Relaxed point defects in Zr2NaN3 (P63/mmc)

Each is one defect in a periodic cell, named by the atoms that it adds and removes. Nearby atoms may have rearranged, and its site needn't be the most stable one. Unless it was free, the lattice is the bulk crystal's, which may come from another functional.

One interstitial He atom (HeN42Na14Zr28), relaxed in r2SCAN with the lattice free:
85
Lattice="8.1928 -2.838 0 1.6385 -8.5141 0 0 0 -16.8207" pbc="T T T"
N 1.656 -8.504 -16.809
N 4.933 -8.505 -16.807
N 8.211 -8.507 -16.809
N 3.297 -5.666 -16.807
N 6.573 -5.67 -16.807
N 1.657 -2.83 -16.808
N 4.936 -2.829 -16.809
Zr 6.573 -9.452 -15.374
Zr 1.657 -6.614 -15.374
Zr 4.934 -6.614 -15.375
Zr 8.211 -6.613 -15.376
Zr 3.295 -3.776 -15.376
Zr 6.572 -3.776 -15.374
Zr 1.657 -0.938 -15.376
N 8.211 -10.398 -14.398
N 3.295 -7.56 -14.398
N 6.573 -7.56 -14.398
N 1.657 -4.721 -14.399
N 4.934 -4.721 -14.398
N 8.211 -4.722 -14.399
N 3.295 -1.883 -14.399
Na 1.657 -8.506 -12.612
Na 4.934 -8.506 -12.612
Na 8.211 -8.505 -12.612
Na 3.296 -5.668 -12.612
Na 6.573 -5.668 -12.612
Na 1.657 -2.83 -12.612
Na 4.934 -2.83 -12.612
N 8.211 -10.398 -10.826
N 3.295 -7.56 -10.826
N 6.573 -7.56 -10.825
N 1.657 -4.722 -10.825
N 4.934 -4.721 -10.825
N 8.211 -4.722 -10.825
N 3.295 -1.884 -10.825
Zr 6.572 -9.452 -9.85
Zr 1.657 -6.614 -9.85
Zr 4.934 -6.614 -9.849
Zr 8.211 -6.613 -9.848
Zr 3.295 -3.776 -9.848
Zr 6.572 -3.776 -9.85
Zr 1.657 -0.938 -9.848
N 1.656 -8.505 -8.415
N 4.932 -8.505 -8.417
N 8.211 -8.507 -8.415
N 3.297 -5.667 -8.417
N 6.573 -5.67 -8.417
N 1.657 -2.83 -8.416
N 4.936 -2.829 -8.415
Zr 8.211 -10.398 -6.988
Zr 3.296 -7.558 -6.983
Zr 6.571 -7.561 -6.983
Zr 1.659 -4.723 -6.982
Zr 4.936 -4.723 -6.982
Zr 8.209 -4.723 -6.982
Zr 3.295 -1.881 -6.982
N 6.565 -9.447 -6.014
N 1.665 -6.609 -6.015
N 4.934 -6.614 -6.001
N 8.211 -6.612 -6
N 3.294 -3.777 -6
N 6.572 -3.784 -6.014
N 1.659 -0.939 -6
He 8.212 -10.397 -4.202
Na 4.954 -8.503 -4.202
Na 8.212 -8.383 -4.202
Na 3.287 -5.686 -4.202
Na 6.561 -5.652 -4.202
Na 4.829 -2.89 -4.202
Na 1.657 -2.83 -4.202
Na 0.125 -0.053 -4.202
N 6.565 -9.447 -2.389
N 1.665 -6.609 -2.389
N 4.934 -6.614 -2.402
N 8.211 -6.611 -2.403
N 3.294 -3.777 -2.403
N 6.572 -3.784 -2.389
N 1.659 -0.938 -2.403
Zr 8.211 -10.398 -1.416
Zr 3.296 -7.557 -1.42
Zr 6.571 -7.561 -1.421
Zr 1.66 -4.722 -1.421
Zr 4.936 -4.723 -1.421
Zr 8.21 -4.723 -1.421
Zr 3.295 -1.881 -1.421
